Relaxed structures from a DFT study of an adlayer of Cp on Si-terminated C49-TiSi2(021) (axes a < c < b)

They can include metastable forms and reference structures, such as a clean host or a free molecule. Learned potentials proposed many of the starting structures, and made any amorphous part.

A slab (C35H35Si84Ti42), relaxed in rev-vdW-DF2 with the first 70 atoms held:
196
Lattice="14.5656 0 0 -6.4782 13.0456 0 0 0 27.5" pbc="T T F"
Si 7.088 1.365 6
Si 4.082 3.228 6
Si 1.076 5.092 6
Si -1.93 6.956 6
Si 9.629 8.819 6
Si 6.623 10.683 6
Si 3.616 12.547 6
Si 0.186 0.299 6.371
Si 11.745 2.163 6.371
Si 8.739 4.027 6.371
Si 5.732 5.89 6.371
Si 2.726 7.754 6.371
Si -0.28 9.618 6.371
Si -3.286 11.481 6.371
Ti 4.557 0.638 7.026
Ti 1.551 2.502 7.026
Ti -1.455 4.365 7.026
Ti 10.104 6.229 7.026
Ti 7.098 8.092 7.026
Ti 4.091 9.956 7.026
Ti 1.085 11.82 7.026
Ti 9.312 1.595 7.299
Ti 6.306 3.459 7.299
Ti 3.3 5.322 7.299
Ti 0.293 7.186 7.299
Ti -2.713 9.05 7.299
Ti 8.846 10.913 7.299
Ti 5.84 12.777 7.299
Si 2.124 0.07 7.954
Si -0.882 1.933 7.954
Si 10.677 3.797 7.954
Si 7.671 5.661 7.954
Si 4.665 7.524 7.954
Si 1.658 9.388 7.954
Si -1.348 11.252 7.954
Si 6.78 0.868 8.325
Si 3.774 2.732 8.325
Si 0.768 4.595 8.325
Si -2.238 6.459 8.325
Si 9.321 8.323 8.325
Si 6.315 10.186 8.325
Si 3.309 12.05 8.325
Si 10.971 0.914 9.162
Si 7.964 2.778 9.162
Si 4.958 4.641 9.162
Si 1.952 6.505 9.162
Si -1.054 8.369 9.162
Si -4.061 10.232 9.162
Si 7.499 12.096 9.162
Si 1.062 1.712 9.533
Si 12.621 3.576 9.533
Si 9.615 5.44 9.533
Si 6.608 7.303 9.533
Si 3.602 9.167 9.533
Si 0.596 11.031 9.533
Si -2.41 12.894 9.533
Ti 8.439 0.187 10.188
Ti 5.433 2.051 10.188
Ti 2.427 3.915 10.188
Ti -0.579 5.778 10.188
Ti -3.586 7.642 10.188
Ti 7.974 9.506 10.188
Ti 4.967 11.369 10.188
Ti 13.194 1.145 10.46
Ti 10.188 3.008 10.46
Ti 7.182 4.872 10.46
Ti 4.176 6.736 10.46
Ti 1.169 8.599 10.46
Ti -1.837 10.463 10.46
Ti -4.843 12.326 10.46
Si 3.002 1.46 11.141
Si -0.004 3.336 11.123
Si 11.553 5.192 11.133
Si 8.541 7.064 11.117
Si 5.522 8.93 11.135
Si 2.521 10.799 11.131
Si -0.488 12.656 11.15
Si 10.653 0.392 11.507
Si 7.664 2.28 11.489
Si 4.649 4.149 11.486
Si 1.629 5.988 11.505
Si -1.363 7.869 11.48
Si -4.391 9.703 11.505
Si 7.187 11.596 11.482
Si 0.277 0.446 12.296
Si 11.842 2.295 12.338
Si 8.85 4.179 12.314
Si 5.819 6.056 12.317
Si 2.803 7.899 12.339
Si -0.188 9.765 12.301
Si -3.213 11.6 12.326
Si 1.973 3.15 12.817
Si -1.031 5.016 12.803
Si 10.492 6.878 12.793
Si 7.502 8.729 12.789
Si 4.48 10.627 12.813
Si 1.476 12.494 12.848
Si 4.972 1.298 12.949
Ti 9.399 1.678 13.295
Ti 6.369 3.564 13.298
Ti 3.341 5.428 13.289
Ti 0.341 7.26 13.296
Ti -2.679 9.113 13.293
Ti 8.883 10.976 13.299
Ti 5.892 12.851 13.305
Ti 2.505 0.627 13.57
Ti -0.499 2.558 13.582
Ti 11.097 4.378 13.611
Ti 8.047 6.268 13.601
Ti 5 8.157 13.613
Ti 2.042 10.004 13.597
Ti -1.02 11.836 13.571
Si -2.116 6.691 14.205
Si 6.462 10.386 14.22
Si 7.013 1.15 14.321
Si 3.897 3.051 14.296
Si 0.906 4.759 14.259
Si 9.415 8.486 14.263
Si 3.392 12.245 14.281
Si 0.127 0.195 14.604
Si 8.683 3.894 14.622
Si 5.64 5.777 14.627
Si -0.367 9.488 14.605
Si 11.763 2.106 14.789
Si 2.675 7.725 14.788
Si -3.338 11.412 14.78
H 5.087 8.695 15.735
H 11.588 4.748 15.765
C -2.613 5.805 15.896
C 5.869 9.499 15.882
C 3.459 2.509 16.141
C 6.853 0.729 16.235
H 3.614 1.408 16.167
H 1.176 2.455 16.243
H 0.741 11.515 16.263
H 5.758 0.703 16.398
H -0.469 5.26 16.443
H 9.981 6.822 16.397
H 7.651 8.177 16.38
H 4.408 11.155 16.452
C 2.098 2.884 16.627
C 11.03 6.69 16.649
H 10.796 0.826 16.696
C 11.523 1.652 16.719
C -1.341 5.871 16.668
H 1.865 6.296 16.662
C 2.381 7.269 16.707
C 7.054 9.045 16.65
H -3.932 9.868 16.674
C 5.336 10.637 16.684
C -3.574 10.906 16.712
C 1.006 12.489 16.665
H 5.451 3.202 17.02
H 13.442 0.476 17.066
C 7.534 1.745 17.097
H 7.346 2.815 17.064
C 4.369 3.245 17.07
H 0.612 8.647 17.117
H -1.363 10.562 17.141
H -5.524 12.006 17.105
H 10.141 3.388 17.244
H 4.494 6.561 17.186
C 12.849 1.353 17.312
C -2.25 11.168 17.318
C -4.456 11.935 17.301
C 11.094 2.891 17.414
C 3.695 7.269 17.396
C 1.638 8.379 17.357
C 2.219 3.741 17.681
C -1.491 6.775 17.683
C -2.844 7.277 17.674
C 7.237 9.88 17.717
C 6.182 10.866 17.734
C 1.912 12.739 17.651
C 8.415 1.117 17.922
C 3.624 3.97 17.949
C -2.336 12.291 18.098
C -3.704 12.765 18.088
C 13.18 2.346 18.189
H 1.395 4.174 18.248
H 2.526 11.993 18.155
C 12.088 3.299 18.255
C 3.728 8.294 18.295
C 2.451 8.983 18.27
H -0.719 7.06 18.397
H -3.245 8.004 18.381
H 8.048 9.817 18.443
H 6.071 11.657 18.475
H 2.415 0.606 18.612
H -1.512 12.758 18.64
H 9.052 1.599 18.662
H 4.013 4.62 18.732
H -0.457 2.412 18.756
H 12.075 4.199 18.868
H 4.577 8.567 18.92
H 2.187 9.838 18.892

A slab (C35H35Si84Ti42), relaxed in rev-vdW-DF2 with the first 70 atoms held:
196
Lattice="14.5656 0 0 -6.4782 13.0456 0 0 0 27.5" pbc="T T F"
Si 7.088 1.365 6
Si 4.082 3.228 6
Si 1.076 5.092 6
Si -1.93 6.956 6
Si 9.629 8.819 6
Si 6.623 10.683 6
Si 3.616 12.547 6
Si 0.186 0.299 6.371
Si 11.745 2.163 6.371
Si 8.739 4.027 6.371
Si 5.732 5.89 6.371
Si 2.726 7.754 6.371
Si -0.28 9.618 6.371
Si -3.286 11.481 6.371
Ti 4.557 0.638 7.026
Ti 1.551 2.502 7.026
Ti -1.455 4.365 7.026
Ti 10.104 6.229 7.026
Ti 7.098 8.092 7.026
Ti 4.091 9.956 7.026
Ti 1.085 11.82 7.026
Ti 9.312 1.595 7.299
Ti 6.306 3.459 7.299
Ti 3.3 5.322 7.299
Ti 0.293 7.186 7.299
Ti -2.713 9.05 7.299
Ti 8.846 10.913 7.299
Ti 5.84 12.777 7.299
Si 2.124 0.07 7.954
Si -0.882 1.933 7.954
Si 10.677 3.797 7.954
Si 7.671 5.661 7.954
Si 4.665 7.524 7.954
Si 1.658 9.388 7.954
Si -1.348 11.252 7.954
Si 6.78 0.868 8.325
Si 3.774 2.732 8.325
Si 0.768 4.595 8.325
Si -2.238 6.459 8.325
Si 9.321 8.323 8.325
Si 6.315 10.186 8.325
Si 3.309 12.05 8.325
Si 10.971 0.914 9.162
Si 7.964 2.778 9.162
Si 4.958 4.641 9.162
Si 1.952 6.505 9.162
Si -1.054 8.369 9.162
Si -4.061 10.232 9.162
Si 7.499 12.096 9.162
Si 1.062 1.712 9.533
Si 12.621 3.576 9.533
Si 9.615 5.44 9.533
Si 6.608 7.303 9.533
Si 3.602 9.167 9.533
Si 0.596 11.031 9.533
Si -2.41 12.894 9.533
Ti 8.439 0.187 10.188
Ti 5.433 2.051 10.188
Ti 2.427 3.915 10.188
Ti -0.579 5.778 10.188
Ti -3.586 7.642 10.188
Ti 7.974 9.506 10.188
Ti 4.967 11.369 10.188
Ti 13.194 1.145 10.46
Ti 10.188 3.008 10.46
Ti 7.182 4.872 10.46
Ti 4.176 6.736 10.46
Ti 1.169 8.599 10.46
Ti -1.837 10.463 10.46
Ti -4.843 12.326 10.46
Si 2.549 10.781 11.149
Si -0.483 12.663 11.134
Si 3.002 1.477 11.156
Si -0.03 3.343 11.181
Si 11.54 5.184 11.16
Si 8.528 7.05 11.161
Si 5.532 8.914 11.205
Si 10.685 0.4 11.446
Si 7.633 2.273 11.445
Si 4.636 4.128 11.477
Si 1.64 6.03 11.472
Si -1.323 7.859 11.457
Si -4.351 9.77 11.466
Si 7.177 11.632 11.459
Si 0.304 0.501 12.295
Si 11.844 2.34 12.298
Si 8.797 4.154 12.332
Si 2.844 7.914 12.32
Si -0.151 9.775 12.279
Si 5.817 6.013 12.356
Si -3.174 11.682 12.382
Si 10.521 6.913 12.762
Si 1.522 12.458 12.797
Si 4.951 1.282 12.898
Si 1.923 3.147 12.851
Si -1.145 5.057 13.046
Si 7.558 8.69 12.964
Ti 9.385 1.683 13.088
Si 4.467 10.624 13.06
Ti 6.337 3.493 13.232
Ti 3.346 5.393 13.246
Ti -2.557 9.156 13.15
Ti 8.861 11.007 13.221
Ti 0.321 7.296 13.318
Ti 5.871 12.882 13.295
Ti -0.912 11.808 13.527
Ti 1.994 9.963 13.582
Ti 2.484 0.685 13.668
Ti -0.571 2.505 13.69
Ti 10.916 4.389 13.721
Ti 8.018 6.149 13.701
Ti 5.04 8.036 13.726
Si 7.019 1.079 14.223
Si 3.903 2.995 14.244
Si 0.945 4.884 14.228
Si 6.538 10.478 14.246
Si 9.712 8.675 14.309
Si 3.383 12.477 14.338
Si -2.154 6.907 14.351
Si 0.086 0.058 14.566
Si 11.528 1.966 14.587
Si 2.58 7.576 14.62
Si -0.362 9.523 14.733
Si -3.643 10.844 14.684
Si 8.441 3.504 14.778
Si 5.587 5.578 14.789
H 4.517 0.182 15.743
C 9.355 5.176 15.743
C 10.85 5.274 15.71
C 8.775 6.568 15.705
H 0.356 2.154 15.944
C -3.308 6.728 15.902
C 9.931 7.567 15.879
H 5.936 7.875 15.925
C 7.797 0.898 16.012
C 0.92 4.36 16.125
C -2.947 12.902 16.094
C 2.565 12.993 16.118
C 6.637 10.027 16.177
C 0.077 3.154 16.286
H 2.001 4.236 16.308
H 11.376 4.549 16.343
C 5.699 8.893 16.271
H 7.714 9.839 16.296
H 2.518 1.782 16.43
C 8.322 2.304 16.415
H 7.956 6.721 16.421
C 2.511 0.698 16.518
C -3.299 11.514 16.509
H 8.999 4.639 16.644
H 2.307 12.05 16.62
H 7.042 0.56 16.745
H 5.544 2.767 16.662
C -0.282 9.809 16.745
H -0.548 10.881 16.738
C 5.513 5.049 16.763
H -2.75 6.909 16.833
H 9.847 8.152 16.814
H 1.976 10.062 16.805
C 10.027 0.755 16.892
C 0.257 5.384 16.94
H -2.517 10.885 16.94
C 5.059 3.665 17.037
H 6.578 5.221 17.007
H 0.614 6.406 17.042
C 4.601 9.303 16.994
C 6.027 11.09 16.979
C 9.617 2.034 17.068
H 7.619 2.853 17.066
C -0.986 3.471 17.099
H 6.478 12.069 17.136
H 3.705 8.717 17.178
C 1.097 9.578 17.225
C -4.945 12.964 17.241
H 10.971 0.351 17.258
C -4.547 11.655 17.264
H 12.777 2.789 17.385
C 4.81 10.651 17.441
C -0.871 4.846 17.506
H 10.188 2.795 17.607
C 4.581 5.885 17.56
H -2.202 8.896 17.582
C -1.117 8.965 17.631
H 0.637 0.331 17.705
H 4.663 6.961 17.658
H -5.077 10.824 17.731
C 3.967 3.705 17.865
H 4.106 11.219 18.046
H -1.577 5.371 18.148
H 3.421 2.842 18.246
C 3.665 5.085 18.178
C 1.073 8.666 18.241
C -0.305 8.291 18.495
H 2.842 5.418 18.811
H 1.937 8.276 18.781
H -0.624 7.574 19.251

A slab (C40H40Si84Ti42), relaxed in rev-vdW-DF2 with the first 70 atoms held:
206
Lattice="14.5656 0 0 -6.4782 13.0456 0 0 0 27.5" pbc="T T F"
Si 7.088 1.365 6
Si 4.082 3.228 6
Si 1.076 5.092 6
Si -1.93 6.956 6
Si 9.629 8.819 6
Si 6.623 10.683 6
Si 3.616 12.547 6
Si 0.186 0.299 6.371
Si 11.745 2.163 6.371
Si 8.739 4.027 6.371
Si 5.732 5.89 6.371
Si 2.726 7.754 6.371
Si -0.28 9.618 6.371
Si -3.286 11.481 6.371
Ti 4.557 0.638 7.026
Ti 1.551 2.502 7.026
Ti -1.455 4.365 7.026
Ti 10.104 6.229 7.026
Ti 7.098 8.092 7.026
Ti 4.091 9.956 7.026
Ti 1.085 11.82 7.026
Ti 9.312 1.595 7.299
Ti 6.306 3.459 7.299
Ti 3.3 5.322 7.299
Ti 0.293 7.186 7.299
Ti -2.713 9.05 7.299
Ti 8.846 10.913 7.299
Ti 5.84 12.777 7.299
Si 2.124 0.07 7.954
Si -0.882 1.933 7.954
Si 10.677 3.797 7.954
Si 7.671 5.661 7.954
Si 4.665 7.524 7.954
Si 1.658 9.388 7.954
Si -1.348 11.252 7.954
Si 6.78 0.868 8.325
Si 3.774 2.732 8.325
Si 0.768 4.595 8.325
Si -2.238 6.459 8.325
Si 9.321 8.323 8.325
Si 6.315 10.186 8.325
Si 3.309 12.05 8.325
Si 10.971 0.914 9.162
Si 7.964 2.778 9.162
Si 4.958 4.641 9.162
Si 1.952 6.505 9.162
Si -1.054 8.369 9.162
Si -4.061 10.232 9.162
Si 7.499 12.096 9.162
Si 1.062 1.712 9.533
Si 12.621 3.576 9.533
Si 9.615 5.44 9.533
Si 6.608 7.303 9.533
Si 3.602 9.167 9.533
Si 0.596 11.031 9.533
Si -2.41 12.894 9.533
Ti 8.439 0.187 10.188
Ti 5.433 2.051 10.188
Ti 2.427 3.915 10.188
Ti -0.579 5.778 10.188
Ti -3.586 7.642 10.188
Ti 7.974 9.506 10.188
Ti 4.967 11.369 10.188
Ti 13.194 1.145 10.46
Ti 10.188 3.008 10.46
Ti 7.182 4.872 10.46
Ti 4.176 6.736 10.46
Ti 1.169 8.599 10.46
Ti -1.837 10.463 10.46
Ti -4.843 12.326 10.46
Si 0 3.333 11.121
Si 11.549 5.196 11.125
Si 8.534 7.062 11.141
Si 5.522 8.926 11.134
Si 2.525 10.801 11.111
Si -0.494 12.656 11.141
Si 3.002 1.464 11.153
Si 10.653 0.386 11.496
Si 7.686 2.271 11.462
Si 4.668 4.176 11.51
Si 1.612 5.992 11.482
Si -1.367 7.867 11.469
Si -4.389 9.713 11.503
Si 7.188 11.601 11.479
Si 0.28 0.45 12.303
Si 11.834 2.292 12.331
Si 8.852 4.187 12.297
Si 2.787 7.907 12.321
Si -0.188 9.762 12.286
Si -3.214 11.617 12.323
Si 5.823 6.039 12.513
Si 1.968 3.163 12.809
Si -1.049 5.001 12.778
Si 10.52 6.882 12.823
Si 7.492 8.742 12.834
Si 4.468 10.634 12.782
Si 1.477 12.468 12.798
Si 4.966 1.288 12.926
Ti 9.397 1.657 13.273
Ti 6.427 3.453 13.287
Ti 3.246 5.445 13.302
Ti 0.334 7.257 13.271
Ti -2.663 9.126 13.27
Ti 8.885 10.99 13.298
Ti 5.882 12.865 13.289
Ti 2.507 0.635 13.609
Ti -0.514 2.555 13.572
Ti 11.072 4.375 13.584
Ti 4.951 8.199 13.582
Ti 2.037 10.015 13.555
Ti -1.017 11.816 13.555
Ti 8.119 6.244 13.67
Si 0.863 4.775 14.246
Si -2.057 6.681 14.206
Si 9.473 8.544 14.222
Si 6.407 10.455 14.214
Si 7.019 1.067 14.277
Si 3.895 3.082 14.343
Si 3.388 12.25 14.253
Si 0.091 0.189 14.606
Si 8.688 3.834 14.596
Si -0.35 9.466 14.588
Si 11.751 2.128 14.779
Si 5.322 5.141 14.801
Si 2.685 7.733 14.76
Si -3.336 11.402 14.77
H 7.243 7.598 15.445
H 3.192 1.11 15.825
H 11.24 5.178 15.893
H 5.413 8.677 15.857
C 3.199 2.226 16.002
H 0.934 2.527 16.046
C -2.527 5.954 15.983
C 7.183 6.669 16.017
C 5.846 9.707 15.96
C 6.848 0.532 16.155
H 0.846 11.355 16.159
H 5.753 0.411 16.288
H 0.94 7.075 16.323
H 3.836 10.696 16.34
H -0.804 4.547 16.443
C 1.886 2.693 16.538
C 5.93 6.02 16.469
H -3.777 7.797 16.502
H 10.788 0.766 16.618
H 9.289 6.38 16.599
C 1.939 7.458 16.587
H 7.999 9.26 16.631
C 4.877 10.608 16.638
C 1.058 12.328 16.593
C 11.447 1.646 16.689
C -1.306 5.481 16.68
C 8.247 6.086 16.68
C -2.915 7.179 16.742
H -3.908 9.883 16.671
C -3.529 10.913 16.703
H 5.081 6.662 16.755
C 7.07 9.793 16.818
H 7.187 2.627 17.013
C 7.421 1.568 17.069
H 5.204 2.317 17.095
C 4.146 2.543 17.115
H 9.907 3.262 17.119
H 2.961 5.495 17.076
H 1.385 9.604 17.114
H -1.32 10.528 17.115
H -5.459 12.036 17.128
H 13.424 0.613 17.158
C -2.202 11.128 17.327
C -4.399 11.924 17.343
C 12.742 1.431 17.379
C 10.875 2.833 17.369
C 2.777 6.527 17.366
C 1.942 8.709 17.378
C 6.373 5.064 17.491
C 7.738 5.094 17.588
C 1.877 12.603 17.646
C -0.987 6.366 17.672
C -1.971 7.423 17.7
C 5.485 11.192 17.709
C 2.065 3.236 17.773
C 6.839 10.698 17.813
C 8.29 0.975 17.934
C 3.466 3.155 18.124
H 5.696 4.446 18.071
H 2.481 11.876 18.191
C -2.281 12.198 18.174
C -3.646 12.688 18.188
C 12.917 2.411 18.312
C 11.757 3.284 18.305
H 8.348 4.491 18.261
H -0.13 6.293 18.342
H 1.282 3.659 18.401
H -1.957 8.281 18.372
H 5.032 11.912 18.39
C 3.265 7.185 18.462
C 2.745 8.537 18.47
H 7.562 11.002 18.569
H 8.868 1.482 18.706
H -1.454 12.625 18.743
H 2.479 0.497 18.762
H 11.633 4.165 18.935
H -0.782 2.523 18.963
H 3.895 3.517 19.059
H 3.945 6.774 19.21
H 2.971 9.289 19.226

A slab (C40H40Si84Ti42), relaxed in rev-vdW-DF2 with the first 70 atoms held:
206
Lattice="14.5656 0 0 -6.4782 13.0456 0 0 0 27.5" pbc="T T F"
Si 7.088 1.365 6
Si 4.082 3.228 6
Si 1.076 5.092 6
Si -1.93 6.956 6
Si 9.629 8.819 6
Si 6.623 10.683 6
Si 3.616 12.547 6
Si 0.186 0.299 6.371
Si 11.745 2.163 6.371
Si 8.739 4.027 6.371
Si 5.732 5.89 6.371
Si 2.726 7.754 6.371
Si -0.28 9.618 6.371
Si -3.286 11.481 6.371
Ti 4.557 0.638 7.026
Ti 1.551 2.502 7.026
Ti -1.455 4.365 7.026
Ti 10.104 6.229 7.026
Ti 7.098 8.092 7.026
Ti 4.091 9.956 7.026
Ti 1.085 11.82 7.026
Ti 9.312 1.595 7.299
Ti 6.306 3.459 7.299
Ti 3.3 5.322 7.299
Ti 0.293 7.186 7.299
Ti -2.713 9.05 7.299
Ti 8.846 10.913 7.299
Ti 5.84 12.777 7.299
Si 2.124 0.07 7.954
Si -0.882 1.933 7.954
Si 10.677 3.797 7.954
Si 7.671 5.661 7.954
Si 4.665 7.524 7.954
Si 1.658 9.388 7.954
Si -1.348 11.252 7.954
Si 6.78 0.868 8.325
Si 3.774 2.732 8.325
Si 0.768 4.595 8.325
Si -2.238 6.459 8.325
Si 9.321 8.323 8.325
Si 6.315 10.186 8.325
Si 3.309 12.05 8.325
Si 10.971 0.914 9.162
Si 7.964 2.778 9.162
Si 4.958 4.641 9.162
Si 1.952 6.505 9.162
Si -1.054 8.369 9.162
Si -4.061 10.232 9.162
Si 7.499 12.096 9.162
Si 1.062 1.712 9.533
Si 12.621 3.576 9.533
Si 9.615 5.44 9.533
Si 6.608 7.303 9.533
Si 3.602 9.167 9.533
Si 0.596 11.031 9.533
Si -2.41 12.894 9.533
Ti 8.439 0.187 10.188
Ti 5.433 2.051 10.188
Ti 2.427 3.915 10.188
Ti -0.579 5.778 10.188
Ti -3.586 7.642 10.188
Ti 7.974 9.506 10.188
Ti 4.967 11.369 10.188
Ti 13.194 1.145 10.46
Ti 10.188 3.008 10.46
Ti 7.182 4.872 10.46
Ti 4.176 6.736 10.46
Ti 1.169 8.599 10.46
Ti -1.837 10.463 10.46
Ti -4.843 12.326 10.46
Si 0 3.334 11.121
Si 11.549 5.196 11.125
Si 8.535 7.061 11.14
Si 5.522 8.926 11.134
Si 2.525 10.801 11.112
Si -0.495 12.655 11.141
Si 3.002 1.464 11.152
Si 10.653 0.386 11.496
Si 7.686 2.27 11.462
Si 4.668 4.176 11.51
Si 1.613 5.992 11.482
Si -1.367 7.867 11.469
Si -4.388 9.713 11.503
Si 7.188 11.602 11.479
Si 0.28 0.451 12.303
Si 11.835 2.292 12.33
Si 8.852 4.186 12.296
Si 2.788 7.907 12.321
Si -0.187 9.763 12.285
Si -3.214 11.617 12.324
Si 5.825 6.038 12.513
Si 1.969 3.163 12.81
Si -1.048 5.002 12.78
Si 10.522 6.881 12.821
Si 7.495 8.742 12.834
Si 4.468 10.635 12.784
Si 1.476 12.468 12.8
Si 4.967 1.288 12.925
Ti 9.397 1.656 13.275
Ti 6.429 3.452 13.286
Ti 3.248 5.446 13.304
Ti 0.335 7.257 13.27
Ti -2.662 9.127 13.27
Ti 8.885 10.991 13.296
Ti 5.882 12.866 13.289
Ti 2.507 0.636 13.607
Ti -0.513 2.555 13.572
Ti 11.072 4.375 13.581
Ti 4.952 8.198 13.582
Ti 2.038 10.015 13.557
Ti -1.019 11.814 13.558
Ti 8.121 6.245 13.668
Si 0.864 4.775 14.249
Si -2.055 6.683 14.207
Si 9.48 8.542 14.222
Si 6.409 10.456 14.212
Si 7.017 1.067 14.281
Si 3.899 3.084 14.339
Si 3.386 12.249 14.256
Si 0.089 0.187 14.606
Si 8.689 3.836 14.595
Si -0.349 9.464 14.585
Si 11.752 2.131 14.778
Si 5.326 5.141 14.801
Si 2.687 7.733 14.761
Si -3.339 11.403 14.774
H 7.23 7.609 15.433
H 3.226 1.118 15.832
H 11.224 5.209 15.896
H 5.421 8.698 15.878
C 3.218 2.233 16.003
C -2.522 5.962 15.986
C 7.185 6.68 16.006
C 5.866 9.723 15.97
H 0.95 2.503 16.056
C 6.844 0.535 16.162
H 0.805 11.352 16.161
H 5.748 0.432 16.298
H 0.94 7.09 16.334
H -0.835 4.501 16.413
H 3.873 10.738 16.366
C 1.902 2.684 16.543
C 5.942 6.018 16.467
H -3.716 7.834 16.541
H 10.816 0.762 16.624
H 9.297 6.424 16.578
C 1.944 7.468 16.591
H 8.023 9.259 16.613
C 1.037 12.32 16.594
C 11.458 1.655 16.69
C -1.31 5.445 16.668
C 8.26 6.114 16.665
H -4.037 9.942 16.679
C 4.917 10.642 16.651
C -3.561 10.932 16.709
H 5.091 6.653 16.761
C -2.872 7.186 16.767
C 7.104 9.807 16.806
H 7.219 2.624 17.022
C 7.438 1.561 17.074
H 5.228 2.365 17.081
C 4.167 2.575 17.107
H 9.886 3.241 17.111
H 2.958 5.502 17.079
H 1.41 9.621 17.108
H -1.392 10.344 17.092
H 13.455 0.665 17.166
H -5.375 12.226 17.166
C -2.213 11.019 17.322
C 12.755 1.468 17.385
C 10.86 2.832 17.367
C 2.784 6.536 17.366
C 1.963 8.723 17.373
C -4.327 12.014 17.366
C 6.404 5.069 17.488
C 7.769 5.117 17.578
C 1.869 12.581 17.64
C -0.962 6.303 17.673
C -1.918 7.385 17.725
C 5.549 11.235 17.704
C 2.08 3.238 17.773
C 6.9 10.73 17.791
C 8.304 0.954 17.931
C 3.484 3.184 18.115
H 5.74 4.445 18.076
H 8.391 4.524 18.249
H 2.467 11.845 18.179
C -2.185 12.084 18.177
C -3.499 12.695 18.212
C 12.906 2.45 18.32
C 11.728 3.3 18.308
H -0.104 6.195 18.337
H 1.294 3.654 18.403
H -1.879 8.229 18.414
H 5.113 11.968 18.382
C 3.291 7.199 18.45
C 2.779 8.555 18.455
H 7.64 11.037 18.53
H 8.895 1.45 18.7
H -1.315 12.429 18.738
H 2.71 0.524 18.8
H 11.584 4.179 18.936
H -0.799 2.581 18.975
H 3.913 3.562 19.044
H 3.977 6.789 19.192
H 3.02 9.31 19.203
